Relaxed structures from a DFT study of the etch step *Hf + *OH + HCl(g) → *Hf-Cl + H2O(g) (HCl turning OH into H2O; once the site has reacted with 1 HCl) on bare monoclinic HfO2(001)

They can include metastable forms and reference structures, such as a clean host or a free molecule. Learned potentials proposed many of the starting structures, and made any amorphous part.

A slab (ClHHf32O64), relaxed in r2SCAN+rVV10 with the first 24 atoms held:
98
Lattice="10.179 0 0 0 10.3684 0 0 0 22.5" pbc="T T F"
O 4.043 3.686 6
O 9.132 3.686 6
O 4.043 8.87 6
O 9.132 8.87 6
O 1.29 1.035 6.263
O 6.38 1.035 6.263
O 1.29 6.219 6.263
O 6.38 6.219 6.263
Hf 2.806 4.949 6.895
Hf 7.896 4.949 6.895
Hf 2.806 10.133 6.895
Hf 7.896 10.133 6.895
Hf 0.106 2.399 7.099
Hf 5.196 2.399 7.099
Hf 0.106 7.583 7.099
Hf 5.196 7.583 7.099
O 1.55 3.67 7.667
O 6.64 3.67 7.667
O 1.55 8.854 7.667
O 6.64 8.854 7.667
O 3.633 1.3 7.998
O 8.723 1.3 7.998
O 3.633 6.484 7.998
O 8.723 6.484 7.998
O 3.931 3.97 8.566
O 9.016 3.963 8.601
O 3.926 9.142 8.586
O 9.014 9.159 8.598
O 0.874 1.592 8.988
O 5.966 1.595 8.974
O 0.874 6.774 9
O 5.964 6.786 8.985
Hf 2.479 2.801 9.452
Hf 7.555 2.805 9.474
Hf 2.463 7.999 9.473
Hf 7.557 7.992 9.471
Hf 4.765 0.218 9.81
Hf 9.82 0.251 9.824
Hf 4.74 5.421 9.808
Hf 9.843 5.405 9.835
O 1.208 4.123 10.325
O 6.341 4.2 10.272
O 6.325 9.334 10.308
O 1.212 9.362 10.299
O 3.211 1.302 10.705
O 8.27 1.298 10.709
O 3.179 6.491 10.73
O 8.288 6.493 10.736
O 3.608 3.854 11.112
O 8.701 3.859 11.227
O 3.563 9.023 11.187
O 8.676 9.029 11.212
O 5.593 1.01 11.599
O 0.467 1.043 11.69
O 0.446 6.164 11.689
O 5.533 6.192 11.658
Hf 2.068 4.916 12.11
Hf 7.142 4.966 12.099
Hf 2.03 10.109 12.095
Hf 7.159 10.165 12.119
Hf 4.377 2.402 12.389
Hf 9.49 2.459 12.541
Hf 4.276 7.531 12.492
Hf 9.395 7.549 12.475
O 5.999 3.532 12.863
O 0.773 8.774 12.947
O 5.774 8.912 12.971
O 0.865 3.661 13.118
O 2.86 1.255 13.293
O 8.018 1.284 13.33
O 2.784 6.365 13.365
O 7.816 6.511 13.351
O 3.339 3.821 13.713
O 8.234 3.993 13.945
O 3.099 9.057 13.861
O 8.177 9.143 13.9
O 5.259 1.529 14.212
O 5.117 6.77 14.3
O 0.171 1.655 14.433
O 0.031 6.709 14.384
Hf 1.962 2.531 14.738
Hf 6.693 2.814 14.806
Hf 6.563 8.059 14.787
Hf 4.125 0.098 14.938
Hf 1.52 8.009 14.861
Hf 9.046 0.288 15.039
Hf 3.842 5.376 15.076
Hf 8.74 5.643 15.109
O 5.527 4.221 15.567
O 0.329 9.367 15.68
O 5.507 9.359 15.794
O 2.847 1.186 15.909
O 7.751 1.466 15.924
O 2.73 6.855 15.93
O 2.362 4.109 16.025
O 7.618 6.905 16.006
H 1.771 4.442 16.711
Cl 9.573 4.245 16.889

A slab (Cl2Hf32O63), relaxed in r2SCAN+rVV10 with the first 24 atoms held:
97
Lattice="10.179 0 0 0 10.3684 0 0 0 22.5" pbc="T T F"
O 4.043 3.686 6
O 9.132 3.686 6
O 4.043 8.87 6
O 9.132 8.87 6
O 1.29 1.035 6.263
O 6.38 1.035 6.263
O 1.29 6.219 6.263
O 6.38 6.219 6.263
Hf 2.806 4.949 6.895
Hf 7.896 4.949 6.895
Hf 2.806 10.134 6.895
Hf 7.896 10.134 6.895
Hf 0.106 2.399 7.099
Hf 5.196 2.399 7.099
Hf 0.106 7.583 7.099
Hf 5.196 7.583 7.099
O 1.55 3.67 7.667
O 6.64 3.67 7.667
O 1.55 8.854 7.667
O 6.64 8.854 7.667
O 3.633 1.3 7.998
O 8.723 1.3 7.998
O 3.633 6.484 7.998
O 8.723 6.484 7.998
O 3.928 3.969 8.58
O 9.016 3.966 8.595
O 3.93 9.145 8.58
O 9.014 9.157 8.595
O 0.872 1.595 8.99
O 5.968 1.591 8.971
O 0.875 6.773 9
O 5.968 6.777 8.983
Hf 2.477 2.799 9.463
Hf 7.557 2.801 9.468
Hf 2.47 7.994 9.464
Hf 7.557 7.991 9.47
Hf 4.758 0.225 9.808
Hf 9.826 0.244 9.823
Hf 4.744 5.419 9.818
Hf 9.845 5.403 9.833
O 1.214 4.131 10.326
O 6.324 4.172 10.291
O 6.321 9.337 10.307
O 1.216 9.355 10.291
O 3.204 1.295 10.699
O 8.27 1.291 10.704
O 3.185 6.493 10.73
O 8.29 6.49 10.739
O 8.697 3.847 11.199
O 3.605 3.856 11.155
O 3.571 9.021 11.168
O 8.677 9.021 11.202
O 5.591 1.03 11.605
O 5.551 6.205 11.65
O 0.463 1.026 11.691
O 0.44 6.155 11.697
Hf 2.053 4.91 12.129
Hf 7.149 4.952 12.098
Hf 2.038 10.104 12.081
Hf 7.158 10.167 12.107
Hf 4.407 2.421 12.431
Hf 9.468 2.45 12.526
Hf 4.276 7.534 12.473
Hf 9.393 7.551 12.477
O 5.98 3.58 12.929
O 0.776 8.763 12.938
O 5.758 8.937 12.98
O 0.864 3.622 13.097
O 2.88 1.248 13.277
O 8.013 1.269 13.318
O 2.799 6.369 13.358
O 7.824 6.492 13.364
O 3.29 3.831 13.803
O 3.107 9.061 13.829
O 8.248 3.985 13.874
O 8.185 9.11 13.858
O 5.275 1.572 14.257
O 5.146 6.746 14.275
O 0.146 1.638 14.429
O 0.067 6.668 14.411
Hf 1.943 2.459 14.715
Hf 6.564 8.067 14.778
Hf 4.157 0.089 14.916
Hf 6.739 2.85 14.891
Hf 1.537 8.009 14.85
Hf 9.039 0.24 15.018
Hf 3.875 5.417 15.079
Hf 8.721 5.643 15.096
O 5.474 4.225 15.595
O 0.333 9.346 15.673
O 5.492 9.328 15.8
O 2.848 1.14 15.886
O 7.681 1.309 15.898
O 2.808 6.927 15.913
O 7.672 6.973 15.985
Cl 1.92 4.167 16.49
Cl 8.567 4.002 16.871

A slab (Cl2Hf32O63), relaxed in r2SCAN+rVV10 with the first 24 atoms held:
97
Lattice="10.179 0 0 0 10.3684 0 0 0 22.5" pbc="T T F"
O 4.04 3.69 6
O 9.13 3.69 6
O 4.04 8.87 6
O 9.13 8.87 6
O 1.29 1.03 6.26
O 6.38 1.03 6.26
O 1.29 6.22 6.26
O 6.38 6.22 6.26
Hf 2.81 4.95 6.89
Hf 7.9 4.95 6.89
Hf 2.81 10.13 6.89
Hf 7.9 10.13 6.89
Hf 0.11 2.4 7.1
Hf 5.2 2.4 7.1
Hf 0.11 7.58 7.1
Hf 5.2 7.58 7.1
O 1.55 3.67 7.67
O 6.64 3.67 7.67
O 1.55 8.85 7.67
O 6.64 8.85 7.67
O 3.63 1.3 8
O 8.72 1.3 8
O 3.63 6.48 8
O 8.72 6.48 8
O 3.929 3.963 8.593
O 9.024 3.967 8.556
O 9.013 9.143 8.589
O 3.928 9.154 8.588
O 0.873 1.594 8.974
O 5.963 1.589 8.977
O 0.874 6.779 8.991
O 5.964 6.771 8.998
Hf 7.573 2.795 9.446
Hf 2.474 2.796 9.47
Hf 2.471 7.988 9.465
Hf 7.552 7.998 9.481
Hf 4.739 0.242 9.817
Hf 9.846 0.224 9.811
Hf 4.749 5.406 9.835
Hf 9.833 5.407 9.811
O 6.3 4.126 10.32
O 1.24 4.173 10.287
O 1.23 9.336 10.3
O 6.303 9.354 10.307
O 3.182 1.28 10.702
O 8.286 1.285 10.697
O 3.188 6.487 10.736
O 8.261 6.475 10.751
O 8.705 3.837 11.082
O 3.613 3.852 11.199
O 3.576 9.017 11.189
O 8.651 9.005 11.193
O 0.499 1.012 11.611
O 5.578 1.059 11.658
O 0.422 6.162 11.677
O 5.534 6.183 11.686
Hf 2.053 4.946 12.104
Hf 7.178 4.928 12.082
Hf 2.054 10.144 12.089
Hf 7.147 10.141 12.095
Hf 9.486 2.445 12.416
Hf 4.451 2.477 12.511
Hf 4.284 7.549 12.477
Hf 9.356 7.511 12.517
O 0.934 3.541 12.943
O 0.688 8.863 12.938
O 5.78 8.88 12.968
O 5.968 3.68 13.072
O 2.91 1.319 13.31
O 8.006 1.273 13.292
O 7.75 6.429 13.409
O 2.713 6.484 13.352
O 8.456 3.887 13.65
O 8.16 9.096 13.843
O 3.206 3.97 13.892
O 3.074 9.128 13.859
O 0.229 1.534 14.254
O 10.135 6.75 14.335
O 5.271 1.659 14.383
O 5.091 6.747 14.395
Hf 1.876 2.557 14.716
Hf 7.054 2.663 14.763
Hf 1.414 8.045 14.786
Hf 6.566 8.074 14.827
Hf 9.168 0.157 14.943
Hf 4.081 0.186 14.972
Hf 8.585 5.506 15.146
Hf 3.643 5.638 15.118
O 0.356 9.357 15.761
O 5.453 9.379 15.77
O 2.743 1.246 15.912
O 7.948 1.284 15.917
O 7.255 4.24 15.876
O 2.532 6.933 15.986
O 7.747 7.051 16.003
Cl 0.534 4.223 16.148
Cl 4.125 4.064 16.849
